Relaxed crystal structures

MgZnSbN3 (Cm), relaxed in r2SCAN:
{"group": "Im", "cell": {"a": 10.065, "b": 3.332, "c": 4.722, "beta": 90.35}, "sites": [["Sb", "2a", 0, 0, 0], ["Zn", "2a", 0.3274, 0, 0.0221], ["Mg", "2a", 0.6719, 0, 0.0219], ["N", "2a", 0.4987, 0, 0.7582], ["N", "2a", 0.1633, 0, 0.7748], ["N", "2a", 0.8372, 0, 0.7675]]}

Zn2GaSbN4 (I-4), relaxed in PBEsol:
{"group": "I-4", "cell": {"a": 4.642, "c": 9.191}, "sites": [["Zn", "2a", 0, 0, 0], ["Zn", "2c", 0, 0.5, 0.25], ["Ga", "2d", 0.5, 0, 0.25], ["Sb", "2b", 0.5, 0.5, 0], ["N", "8g", 0.2605, 0.2448, 0.1277]]}

Zn2AlSbN4 (I-4), relaxed in r2SCAN:
{"group": "I-4", "cell": {"a": 4.626, "c": 9.108}, "sites": [["Zn", "2a", 0, 0, 0], ["Zn", "2c", 0, 0.5, 0.25], ["Al", "2d", 0.5, 0, 0.25], ["Sb", "2b", 0.5, 0.5, 0], ["N", "8g", 0.2702, 0.2396, 0.13]]}

Li3ZnSbO5 (Cm), relaxed in r2SCAN:
{"group": "Im", "cell": {"a": 7.114, "b": 4.06, "c": 6.623, "beta": 87.97}, "sites": [["Sb", "2a", 0, 0, 0], ["Zn", "2a", 0.1787, 0, 0.4009], ["Li", "2a", 0.6132, 0, 0.1975], ["Li", "2a", 0.8193, 0, 0.5993], ["Li", "2a", 0.3689, 0, 0.8084], ["O", "2a", 0.4839, 0, 0.495], ["O", "2a", 0.2593, 0, 0.0883], ["O", "2a", 0.9139, 0, 0.2877], ["O", "2a", 0.7333, 0, 0.9203], ["O", "2a", 0.0857, 0, 0.714]]}

Li3ZnSbO5 (Cm), relaxed in r2SCAN:
{"group": "Cm", "cell": {"a": 9.952, "b": 3.036, "c": 7.421, "beta": 121.08}, "sites": [["Sb", "2a", 0, 0, 0], ["Zn", "2a", 0.6006, 0, 0.4349], ["Li", "2a", 0.1965, 0, 0.7783], ["Li", "2a", 0.4061, 0, 0.5859], ["Li", "2a", 0.8061, 0, 0.2458], ["O", "2a", 0.0053, 0, 0.5035], ["O", "2a", 0.183, 0, 0.2873], ["O", "2a", 0.406, 0, 0.0837], ["O", "2a", 0.5978, 0, 0.9249], ["O", "2a", 0.8156, 0, 0.7219]]}

Hf6ZnSb2 (P-62m), relaxed in r2SCAN:
{"group": "P-62m", "cell": {"a": 7.56, "c": 3.81}, "sites": [["Hf", "3f", 0.2418, 0, 0], ["Hf", "3g", 0.5989, 0, 0.5], ["Zn", "1b", 0, 0, 0.5], ["Sb", "2c", "1/3", "2/3", 0]]}

Zn2Al2SbN5 (C2), relaxed in r2SCAN:
{"group": "I2", "cell": {"a": 7.206, "b": 4.558, "c": 7.199, "beta": 89.72}, "sites": [["Sb", "2a", 0, 0, 0], ["Zn", "4c", 0.1903, -0.0127, 0.4052], ["Al", "4c", 0.4023, -0.0026, 0.8056], ["N", "4c", 0.0885, 0.2571, 0.2033], ["N", "4c", 0.3004, 0.251, 0.6169], ["N", "2b", 0.5, 0.2059, 0]]}

Zn2AlSbN4 (Pc), relaxed in r2SCAN:
{"group": "Pn", "cell": {"a": 6.548, "b": 5.616, "c": 5.304, "beta": 89.9}, "sites": [["Sb", "2a", 0, 0.8321, 0], ["Zn", "2a", 0.4985, 0.8278, -0.0006], ["Al", "2a", 0.2493, 0.3314, -0.001], ["Zn", "2a", 0.7487, 0.3386, -0.0019], ["N", "2a", 0.2437, 0.6482, 0.8852], ["N", "2a", 0.7547, 0.6767, 0.8539], ["N", "2a", 0.0137, 0.1696, 0.8862], ["N", "2a", 0.4853, 0.1789, 0.8765]]}

Zn2AlSbN4 (Pmn21), relaxed in r2SCAN:
{"group": "Pmn2_1", "cell": {"a": 6.449, "b": 5.687, "c": 5.311}, "sites": [["Zn", "4b", 0.2501, 0.3337, 0], ["Sb", "2a", 0, 0.839, 0.0013], ["Al", "2a", 0, 0.1688, 0.5003], ["N", "4b", 0.2582, 0.6745, 0.8869], ["N", "2a", 0, 0.1609, 0.8547], ["N", "2a", 0, 0.8562, 0.3774]]}
